Relaxed structures from a DFT study of randomly placed interstitial O atoms in RhAl (Pm-3m); 2.8 per 100 lattice sites

They can include metastable forms, forms that only their symmetry keeps from distorting, and reference structures, such as a clean host or a free molecule. Many lattices were held, and may come from another functional. Learned potentials proposed many of the starting structures, and made any amorphous part.

A periodic cell (106 Al, 6 O and 106 Rh atoms), relaxed in PBEsol with the lattice free:
218
Lattice="0.0026 -11.8801 6.0617 2.9899 -5.9418 -12.1259 14.9626 2.9691 3.0357" pbc="T T T"
Rh 2.994 -5.94 -12.031
Al 4.5 -7.428 -10.583
Rh 2.995 -8.912 -9.081
Rh 6.007 -8.927 -9.1
Rh 2.894 -5.96 -9.122
Rh 6.114 -5.957 -9.144
Rh 9.036 -5.951 -9.076
Rh 11.984 -5.985 -9.024
Al 4.492 -13.4 -7.603
Al 4.495 -10.422 -7.587
Al 7.499 -10.395 -7.596
Al 4.513 -7.564 -7.64
Al 7.537 -7.437 -7.575
Al 10.486 -7.443 -7.565
Al 16.42 -4.454 -7.555
Al 7.539 -4.446 -7.559
Al 4.471 -4.276 -7.603
Al 13.313 -7.381 -7.543
Al 10.477 -4.477 -7.508
Al 13.503 -4.481 -7.505
O 4.487 -5.925 -6.963
Rh 6.285 -14.842 -6.2
Rh 2.987 -11.905 -6.184
Rh 6.027 -11.892 -6.125
Rh 8.998 -11.877 -6.092
Rh 11.964 -11.879 -6.087
Rh 2.991 -8.88 -6.065
Rh 6.012 -8.898 -6.071
Rh 8.997 -8.927 -6.062
Rh 11.974 -8.923 -6.058
Rh 9.082 -5.952 -6.018
Rh 6.312 -5.943 -5.952
Rh 11.989 -5.936 -5.999
Rh 2.97 -2.953 -5.967
Rh 5.992 -2.984 -5.973
Rh 8.973 -2.967 -6.027
Rh 14.927 -2.937 -6.013
Rh 2.671 -5.922 -5.931
Rh 14.963 -5.882 -5.949
Rh 11.957 -2.952 -5.944
Rh 14.931 -8.962 -5.759
O 4.493 -14.895 -5.032
Al 7.542 -13.386 -4.552
Al 10.499 -13.371 -4.559
Al 13.42 -13.38 -4.55
Al 4.564 -13.209 -4.561
Al 4.521 -10.367 -4.628
Al 7.5 -10.412 -4.573
Al 10.482 -10.418 -4.558
Al 16.416 -10.428 -4.564
Al 4.493 -7.391 -4.552
Al 7.53 -16.305 -4.535
Al 13.41 -10.435 -4.518
Al 7.534 -7.453 -4.507
Al 10.49 -7.442 -4.537
Al 13.443 -7.413 -4.496
Al 16.469 -7.411 -4.52
Al 4.477 -4.471 -4.518
Al 1.429 -4.411 -4.479
Al 7.524 -4.443 -4.482
Al 10.481 -4.449 -4.514
Al 13.45 -4.433 -4.507
Al 16.419 -4.441 -4.515
Al 10.466 -1.484 -4.534
Al 13.455 -1.471 -4.511
Al 16.423 -1.452 -4.513
Al 4.505 -16.541 -4.416
Rh 2.936 -11.868 -3.413
Rh 6.068 -11.875 -3.092
Rh 17.667 -11.915 -3.146
Rh 2.999 -8.922 -3.065
Rh 5.991 -8.915 -3.054
Rh 9.042 -14.845 -3.007
Rh 14.921 -14.827 -2.972
Rh 9.007 -11.886 -3.039
Rh 11.942 -11.888 -3.032
Rh 14.851 -11.895 -3.033
Rh 8.975 -8.929 -3.041
Rh 11.941 -8.915 -3.036
Rh 14.923 -8.928 -2.995
Rh 2.988 -5.939 -2.987
Rh 5.98 -5.949 -2.994
Rh 8.991 -5.95 -3.013
Rh 11.962 -5.947 -3.012
Rh 14.942 -5.93 -2.998
Rh 2.99 -2.98 -2.964
Rh 5.985 -2.976 -2.986
Rh 8.968 -2.972 -3.014
Rh 11.937 -2.961 -3.02
Rh 14.863 -2.957 -2.984
Rh 2.914 -14.826 -2.926
Rh 6.087 -14.841 -2.899
Rh 11.979 -14.808 -2.653
Al 1.532 -10.373 -1.603
Al 16.401 -10.434 -1.57
Al 16.42 -7.41 -1.597
Al 4.564 -13.43 -1.48
Al 7.499 -13.355 -1.489
Al 16.426 -13.365 -1.481
Al 10.457 -13.341 -1.454
O 3.64 -11.877 -1.482
Al 7.479 -10.421 -1.527
Al 10.469 -10.41 -1.53
Al 13.442 -10.401 -1.52
Al 4.556 -10.322 -1.535
Al 1.508 -7.439 -1.518
Al 4.469 -7.43 -1.52
Al 7.467 -7.439 -1.533
Al 10.461 -7.439 -1.535
Al 13.46 -7.441 -1.531
Al 1.491 -4.46 -1.492
Al 4.486 -4.468 -1.496
Al 7.472 -4.469 -1.512
Al 10.464 -4.456 -1.529
Al 13.445 -4.451 -1.519
Al 16.412 -4.468 -1.463
Al 4.496 -1.489 -1.486
Al 7.487 -1.496 -1.518
Al 10.471 -1.489 -1.535
Al 13.456 -1.476 -1.512
Al 13.468 -13.328 -1.441
Al 1.543 -1.488 -1.409
Rh 8.956 -8.919 -0.057
Rh 11.938 -8.913 -0.056
Rh 14.955 -8.907 -0.102
Rh 11.957 -2.983 -0.099
Rh 8.986 -0.055 -0.095
Rh 9.003 -11.88 -0.007
Rh 11.96 -11.864 0.017
Rh 14.925 -11.873 0.018
Rh 2.983 -8.933 -0.008
Rh 5.976 -8.915 -0.019
Rh 5.983 -5.95 -0.001
Rh 8.965 -5.959 -0.033
Rh 11.957 -5.958 -0.045
Rh 2.993 -5.947 0.009
Rh 14.952 -5.937 -0.02
Rh 3.005 -2.983 0.036
Rh 5.988 -2.976 0.014
Rh 8.96 -3.003 -0.015
Rh 14.95 -2.968 0.022
Rh 3.048 0.017 0.03
Rh 6.016 -0.015 -0.001
Rh 11.963 -0.009 -0.031
Rh 6.053 -11.883 0.064
Rh 14.944 0.024 0.056
Rh 2.89 -11.879 0.413
Al 13.443 -7.43 1.447
Al 10.446 -4.491 1.434
Al 7.492 -13.369 1.532
Al 7.487 -10.399 1.492
Al 10.456 -10.388 1.478
Al 13.448 -10.384 1.469
Al 16.486 -10.409 1.486
Al 1.473 -7.441 1.502
Al 4.479 -7.436 1.492
Al 7.477 -7.426 1.472
Al 10.459 -7.432 1.459
Al 1.507 -4.474 1.519
Al 4.499 -4.465 1.51
Al 7.486 -4.457 1.497
Al 13.487 -4.496 1.454
Al 4.525 -1.483 1.52
Al 7.523 -1.479 1.517
Al 10.433 -1.47 1.474
Al 13.473 -1.471 1.488
Al 7.39 1.43 1.51
Al 10.586 1.423 1.519
Al 1.451 -13.376 1.64
Al 4.499 -13.379 1.582
Al 1.445 -10.365 1.597
Al 4.505 -10.397 1.552
Al 13.432 1.5 1.575
Rh 15.04 -8.896 2.66
Rh 11.966 -3.049 2.671
Rh 8.946 -8.897 2.894
Rh 11.909 -8.912 2.918
Rh 6.014 -11.893 3.048
Rh 8.987 -11.885 2.99
Rh 11.962 -11.871 3.006
Rh 2.996 -8.895 2.992
Rh 5.991 -8.907 2.984
Rh 11.962 -5.951 2.97
Rh 14.963 -5.961 2.993
Rh 3.004 -5.94 3.005
Rh 5.997 -5.931 2.997
Rh 8.979 -5.939 2.98
Rh 6.003 -2.975 3.027
Rh 8.993 -3.004 3.011
Rh 14.954 -2.985 3.021
Rh 11.977 0.046 2.983
Rh 14.949 -11.841 3.053
Rh 14.971 -0.004 3.055
Rh 3.01 -11.877 3.165
Al 13.387 -10.473 4.542
Al 4.56 -10.409 4.518
Al 7.486 -10.411 4.483
Al 10.495 -10.394 4.475
O 14.252 -8.895 4.547
Al 4.549 -7.409 4.482
Al 7.476 -7.386 4.461
Al 10.505 -7.405 4.452
Al 13.38 -7.322 4.516
Al 7.505 -4.453 4.532
Al 10.482 -4.459 4.519
Al 13.454 -4.46 4.521
O 11.966 -2.111 4.51
Al 1.544 -10.336 4.638
Al 13.616 -1.436 4.56
Rh 8.984 -8.848 5.673
Rh 6.104 -8.898 6.024
Rh 14.943 -5.954 6.039
Rh 11.929 -5.947 6.025
Rh 14.951 -2.981 6.041
Rh 11.886 -8.911 6.099
Rh 15.028 -8.902 6.449
O 8.993 -9.644 7.569
Al 13.356 -7.44 7.578

A periodic cell (106 Al, 6 O and 106 Rh atoms), relaxed in PBEsol with the lattice free:
218
Lattice="-3.0043 11.9583 5.9954 3.0125 -5.9837 12.0041 15.001 2.9797 0.0094" pbc="T T T"
Rh 0.033 -0.009 0.038
Al 1.508 1.489 1.525
Al 4.495 1.504 1.538
Al 7.426 1.52 1.493
Al 10.424 1.512 1.533
Al 7.49 4.507 1.524
Al 10.503 4.481 1.527
Al 13.505 4.46 1.509
Rh 5.907 0.005 3.043
Rh 0.002 2.972 3.004
Rh 2.998 2.977 3.019
Rh 5.985 3.004 3.028
Rh 8.963 3.018 2.994
Rh 12.012 2.976 2.996
Rh 15.025 2.985 3.03
Rh 0.009 5.938 2.995
Rh 3.006 5.921 3
Rh 6.007 5.974 3.016
Rh 9.007 5.993 3.029
Rh 12.012 5.975 3.02
Rh 2.997 0.004 3.053
O 10.643 0.015 3.966
Al 10.503 10.368 4.44
Al 1.543 -1.505 4.51
Al 4.509 -1.495 4.526
Al 1.507 1.486 4.511
Al 4.488 1.496 4.526
Al 7.454 1.517 4.526
Al 13.569 1.471 4.503
Al 10.396 1.722 4.502
Al 1.507 4.452 4.495
Al 4.505 4.469 4.504
Al 7.5 4.495 4.509
Al 10.511 4.51 4.496
Al 13.505 4.459 4.505
Al -1.441 7.435 4.478
Al 1.523 7.418 4.508
Al 4.523 7.422 4.507
Al 13.511 7.447 4.503
Al 7.517 7.474 4.504
Al 10.509 7.473 4.517
Al 7.45 10.448 4.469
Al 4.56 10.368 4.588
O 10.507 11.945 5.327
Rh 11.767 0.009 5.73
Rh 2.998 -0.006 6.029
Rh 5.962 0.021 6.027
Rh 15.174 -0.016 5.978
Rh 0.007 2.967 5.99
Rh 3.003 2.97 6.005
Rh 5.994 2.995 6.011
Rh 8.978 3.034 6.019
Rh 12.007 2.978 5.994
Rh 15.022 2.976 6.011
Rh 0.025 5.935 5.982
Rh 3.016 5.934 5.971
Rh 6.021 5.961 5.981
Rh 9.016 5.981 6
Rh 12.015 5.969 5.998
Rh 0.13 8.92 6.043
Rh 3.043 8.903 6.025
Rh 6.011 8.923 5.993
Rh 9.001 8.985 5.994
Rh 12.037 8.96 5.992
Rh 5.869 11.965 6.007
Rh 8.599 11.971 6.019
Rh 8.886 0.051 6.073
Rh 12.409 11.938 6.073
Rh 0.019 11.961 6.112
Rh 2.964 11.969 6.077
O 12.984 -0.002 7.334
Al 10.606 10.436 7.439
Al 1.528 -1.516 7.529
Al 4.523 -1.471 7.529
Al 7.483 -1.423 7.51
Al 10.498 -1.422 7.478
Al 1.51 1.482 7.503
Al 4.499 1.492 7.513
Al 7.496 1.518 7.528
Al 10.495 1.498 7.51
Al 13.587 1.648 7.539
Al 1.512 4.455 7.478
Al 4.509 4.469 7.481
Al 7.512 4.495 7.501
Al 10.526 4.482 7.497
Al 13.503 4.484 7.498
Al -1.408 7.426 7.534
Al 1.537 7.438 7.497
Al 4.508 7.433 7.479
Al 13.516 7.448 7.492
Al 7.53 7.469 7.49
Al 10.521 7.477 7.477
Al 1.519 10.45 7.532
Al 4.441 10.445 7.483
Al 7.439 10.452 7.504
Al 10.593 13.467 7.458
Al -1.415 10.486 7.554
Rh 9.356 11.946 8.828
Rh 3.008 5.949 8.886
Rh 6.022 5.969 8.917
Rh 5.98 8.952 8.929
Rh 5.695 11.973 8.938
Rh 3.045 -2.991 9.045
Rh 3.006 -0.009 9.021
Rh 5.99 0.028 9.028
Rh 0.009 2.97 8.973
Rh 3.011 2.965 8.987
Rh 6.01 2.989 8.989
Rh 9.016 3.031 9.006
Rh 12.016 2.986 9.009
Rh 15.031 2.99 9.033
Rh 0.025 5.947 8.958
Rh 9.036 5.982 8.98
Rh 12.018 5.975 8.983
Rh 12.034 8.941 8.993
Rh 0.062 8.955 9.02
Rh 3.012 8.955 9.006
Rh 9.025 8.969 8.965
Rh 12.137 11.94 8.998
Rh 6.05 -2.96 9.062
Rh 9.013 -2.607 9.107
Rh 15.103 -0.017 9.107
Rh 8.998 0.129 9.06
Rh 11.976 0.025 9.256
Al 1.477 4.447 10.449
Al 4.539 4.463 10.441
Al 7.43 10.25 10.437
Al 4.534 -4.504 10.536
Al 1.518 -1.505 10.535
Al 4.513 -1.498 10.524
Al 13.521 -1.504 10.543
Al 1.517 1.484 10.504
Al 4.513 1.485 10.503
Al 7.514 1.518 10.515
Al 13.536 1.493 10.546
Al 7.537 4.482 10.467
Al 10.527 4.485 10.496
Al 13.503 4.471 10.499
Al 7.518 7.447 10.451
Al 1.486 7.471 10.467
Al 4.544 7.473 10.451
Al 10.513 7.479 10.487
Al 13.507 7.457 10.487
Al 13.538 10.439 10.499
Al 4.467 10.47 10.507
Al 10.572 10.466 10.489
Al 16.514 -1.52 10.563
Al 7.491 -1.414 10.568
Al 10.521 -1.425 10.6
Al 10.506 1.527 10.55
Rh 2.977 5.961 11.629
Rh 6.119 5.935 11.827
Rh -0.097 5.963 11.933
Rh 5.988 9.01 11.924
Rh 3.024 -3.001 12.024
Rh 6.009 -2.977 12.044
Rh 11.985 -2.974 12.022
Rh 14.991 -3.018 12.027
Rh 3.014 -0.025 12.009
Rh 6.002 0 12.022
Rh 3.028 2.96 11.971
Rh 6.025 2.961 11.982
Rh 9.017 2.995 12.01
Rh 12.021 2.998 12.021
Rh 15.014 2.981 12.023
Rh 15.002 5.946 11.961
Rh 9.053 5.965 11.975
Rh 12.017 5.976 11.966
Rh 11.986 8.949 11.999
Rh 0.068 8.972 12.014
Rh 3.025 8.975 11.986
Rh 9 8.989 11.967
Rh 9.005 -2.962 12.05
Rh 9.003 0.032 12.06
Rh 12.018 0.016 12.103
Rh 15.018 -0.009 12.062
O 4.259 5.97 13.348
Al 7.614 7.466 13.404
Al 4.513 -1.519 13.514
Al 7.512 -1.5 13.525
Al 4.513 1.443 13.511
Al 1.531 1.455 13.498
Al 7.511 1.477 13.514
Al 10.519 1.502 13.524
Al 13.522 1.493 13.53
Al 16.518 1.466 13.517
Al 1.511 4.248 13.466
Al 4.582 4.249 13.549
Al 7.515 4.453 13.482
Al 10.504 4.487 13.496
Al 13.513 4.501 13.514
Al 13.509 7.439 13.513
Al 10.485 7.451 13.504
Al 1.519 7.691 13.522
Al 4.523 7.703 13.515
Al 10.565 10.293 13.529
Al 13.52 10.451 13.526
O 1.805 5.966 13.609
O 6.103 7.424 14.365
Rh 11.952 5.971 14.939
Rh 6.045 2.83 15.041
Rh 3.048 2.944 15.025
Rh 9.024 2.957 14.997
Rh 12.014 2.985 15.002
Rh 15.026 2.967 15.007
Rh 15.079 5.947 14.972
Rh 8.979 5.953 14.998
Rh 11.974 8.945 15.02
Rh 8.956 9.007 15.013
Rh -0.104 5.979 15.071
Rh 6.105 5.563 15.214
Rh 3.179 5.963 15.338
Al 1.563 4.503 16.504
Al 7.467 7.465 16.507
Al 10.417 7.488 16.465
Al 13.484 7.55 16.473
Al 4.542 4.377 16.622
Al 4.555 7.518 16.597

A periodic cell (106 Al, 6 O and 106 Rh atoms), relaxed in PBEsol with the lattice free:
218
Lattice="0.0033 -6.0346 11.9272 -8.9724 9.058 5.9641 -11.9717 -9.0615 -2.9897" pbc="T T T"
Al -13.46 -7.59 -1.533
Al -10.461 -7.588 -1.53
Rh -11.952 -9.073 -0.008
Rh -14.949 -6.116 -0.012
Rh -11.968 -6.089 -0.009
Rh -9 -6.004 0.006
Rh -9.013 -2.997 -0.001
Rh -6.072 -2.992 -0.018
Al -13.452 -1.601 1.321
Al -13.459 -7.596 1.477
Al -10.458 -7.54 1.477
Al -16.429 -4.626 1.473
Al -13.444 -4.586 1.481
Al -10.484 -4.53 1.486
Al -7.494 -4.498 1.483
Al -4.479 -4.485 1.494
Al -4.484 -1.552 1.479
Al -10.475 -1.522 1.48
Al -7.488 -1.514 1.485
Al -1.463 -1.308 1.502
Al -4.473 1.451 1.477
Rh -11.972 -9.064 2.943
Rh -11.969 -6.087 2.94
Rh -17.891 -3.168 2.936
Rh -8.979 -8.914 2.993
Rh -14.944 -6.152 2.972
Rh -8.98 -5.988 2.977
Rh -5.978 -6.003 2.969
Rh -14.976 -3.222 2.964
Rh -11.91 -3.116 2.975
Rh -8.965 -3.012 2.979
Rh -6.009 -3.019 2.977
O -13.591 -0.937 2.96
Rh -18.041 -0.372 2.959
Rh -8.898 -0.014 2.977
Rh -5.952 -0.038 2.976
Rh -2.987 -0.04 2.993
Rh -11.715 0.062 2.982
Rh -15.202 0.259 2.963
Rh -5.948 2.944 2.961
Rh -8.94 2.953 2.972
Rh -3.065 -3.043 3.185
Al -13.454 -4.55 4.443
Al -16.417 -1.572 4.435
Al -13.463 1.545 4.434
Al -13.506 4.533 4.4
Al -10.467 4.526 4.448
Al -7.416 4.45 4.438
Al -13.448 -10.606 4.471
Al -10.509 -10.499 4.488
Al -13.441 -7.572 4.462
Al -10.505 -7.514 4.467
Al -7.488 -7.484 4.461
Al -16.463 -4.591 4.462
Al -10.476 -4.516 4.454
Al -7.486 -4.502 4.457
Al -4.506 -4.526 4.497
Al -19.461 -1.601 4.481
Al -10.457 -1.518 4.461
Al -7.474 -1.514 4.459
Al -4.493 -1.536 4.498
Al -1.465 -1.549 4.492
Al -10.432 1.53 4.478
Al -7.448 1.465 4.456
Al -4.471 1.451 4.474
Al -13.45 -1.573 4.606
Al -16.458 1.628 4.676
Rh -12.19 6.021 5.744
Rh -14.959 -9.095 5.947
Rh -11.986 -9.097 5.899
Rh -14.954 -6.056 5.939
Rh -11.976 -5.954 5.89
Rh -8.989 -5.984 5.946
Rh -17.879 -2.983 5.915
Rh -17.949 0.022 5.942
Rh -14.958 0.041 5.939
Rh -11.966 0.026 5.939
Rh -5.962 2.938 5.933
Rh -11.972 3.032 5.942
Rh -8.782 5.946 5.869
Rh -11.96 -12.089 5.964
Rh -8.986 -8.988 5.955
Rh -6.012 -6.003 5.951
Rh -14.944 -3.017 5.954
Rh -11.96 -2.986 5.969
Rh -8.983 -2.995 5.956
Rh -6.01 -3.014 5.967
Rh -2.991 -3.037 6.035
Rh -2.98 -0.053 5.974
Rh -8.962 -0.01 5.96
Rh -5.973 -0.039 5.962
Rh -8.941 2.979 5.95
Rh -14.949 3.077 5.975
O -10.665 6.021 7.327
Al -13.473 -10.645 7.424
Al -10.486 -10.553 7.401
Al -16.427 -7.634 7.436
Al -13.595 -7.558 7.385
Al -10.391 -7.491 7.386
Al -4.521 -7.529 7.441
Al -16.364 -4.544 7.388
Al -13.483 -4.473 7.446
Al -10.474 -4.461 7.437
Al -4.544 -4.492 7.436
Al -19.438 -1.476 7.433
Al -10.481 -1.476 7.443
Al -16.424 -1.433 7.413
Al -13.452 1.542 7.434
Al -10.467 1.489 7.436
Al -7.46 1.474 7.442
Al -4.47 1.459 7.445
Al -7.519 -7.492 7.462
Al -1.464 -4.552 7.477
Al -7.519 -4.504 7.451
Al -13.465 -1.459 7.46
Al -7.486 -1.511 7.45
Al -4.483 -1.539 7.462
Al -16.463 1.553 7.47
Al -10.417 4.297 7.455
Al -7.409 4.488 7.472
O -11.996 -7.529 8.184
O -17.924 -4.531 8.312
Rh -11.961 -12.198 8.942
Rh -9.015 -11.769 8.93
Rh -14.933 -9.116 8.941
Rh -6.045 -8.99 8.911
Rh -9.041 -8.948 8.947
Rh -14.953 -6.042 8.94
Rh -9.036 -5.973 8.948
Rh -6.096 -5.993 8.932
Rh -3.302 -5.933 8.932
Rh -14.977 -2.964 8.932
Rh -8.982 -2.984 8.941
Rh -6.009 -3.018 8.94
Rh -5.972 -0.055 8.932
Rh -8.968 -0.007 8.935
Rh -14.949 0.068 8.93
Rh -11.961 0.056 8.933
Rh -5.957 2.912 8.9
Rh -11.958 3.026 8.947
Rh -8.942 2.976 8.948
Rh -11.999 -9.416 8.998
Rh -17.923 -6.463 8.986
Rh -11.982 -5.648 9.019
Rh -20.907 -3.031 8.984
Rh -2.99 -3.019 8.958
Rh -11.969 -2.878 8.952
Rh -17.923 -2.604 9.004
Rh -8.841 6.005 9.051
Al -7.489 -10.495 10.434
Al -13.444 -7.548 10.405
Al -10.513 -7.511 10.434
Al -7.533 -7.514 10.414
Al -4.566 -7.534 10.379
Al -1.475 -4.583 10.409
Al -19.359 -4.497 10.412
Al -16.441 -4.511 10.386
Al -7.51 -4.524 10.437
Al -4.544 -4.51 10.445
Al -4.475 -1.553 10.434
Al -10.475 -1.478 10.429
Al -7.47 -1.535 10.429
Al -13.468 -1.445 10.407
Al -7.474 1.431 10.424
Al -10.458 1.529 10.426
Al -13.462 1.553 10.429
Al -7.518 4.489 10.403
Al -13.48 -10.673 10.451
Al -10.483 -10.586 10.474
Al -16.383 -7.628 10.462
Al -13.503 -4.448 10.464
Al -10.465 -4.447 10.474
Al -16.419 -1.391 10.453
Al -10.442 4.514 10.482
Rh -14.931 -9.133 11.909
Rh -11.963 -9.078 11.913
Rh -3.023 -6.066 11.89
Rh -17.828 -6.033 11.901
Rh -14.924 -6.029 11.92
Rh -11.968 -6.019 11.945
Rh -8.988 -6.025 11.926
Rh -6.009 -6.045 11.924
Rh -5.99 -3.073 11.922
Rh -2.996 -3.071 11.92
Rh -17.938 -2.96 11.901
Rh -11.97 -2.966 11.926
Rh -8.973 -3.013 11.925
Rh -14.94 -2.924 11.891
Rh -5.962 -0.154 11.924
Rh -11.984 0.022 11.887
Rh -8.965 -0.04 11.903
Rh -14.968 0.076 11.911
Rh -11.974 3.03 11.94
Rh -8.927 2.993 11.945
Al -16.428 -4.414 13.17
Al -10.452 1.43 13.267
Al -16.408 -7.628 13.391
Al -7.467 -4.558 13.41
Al -19.361 -4.514 13.428
Al -13.452 -4.493 13.416
Al -10.445 -4.505 13.401
Al -7.443 -1.576 13.413
Al -4.459 -1.584 13.402
Al -13.473 -1.471 13.394
Al -10.471 -1.518 13.416
Al -16.464 -1.419 13.39
Al -7.451 1.397 13.45
Rh -12.033 -0.082 14.813
O -16.966 -4.645 14.886
Rh -11.938 -3.03 14.896
Rh -14.907 -2.881 14.876
Rh -8.889 -0.161 14.859
Rh -5.906 -0.09 14.881
O -10.465 2.074 14.919
Rh -8.627 3.086 14.898
Al -7.435 1.392 16.327
Al -10.437 1.364 16.546
Rh -8.961 2.972 17.852
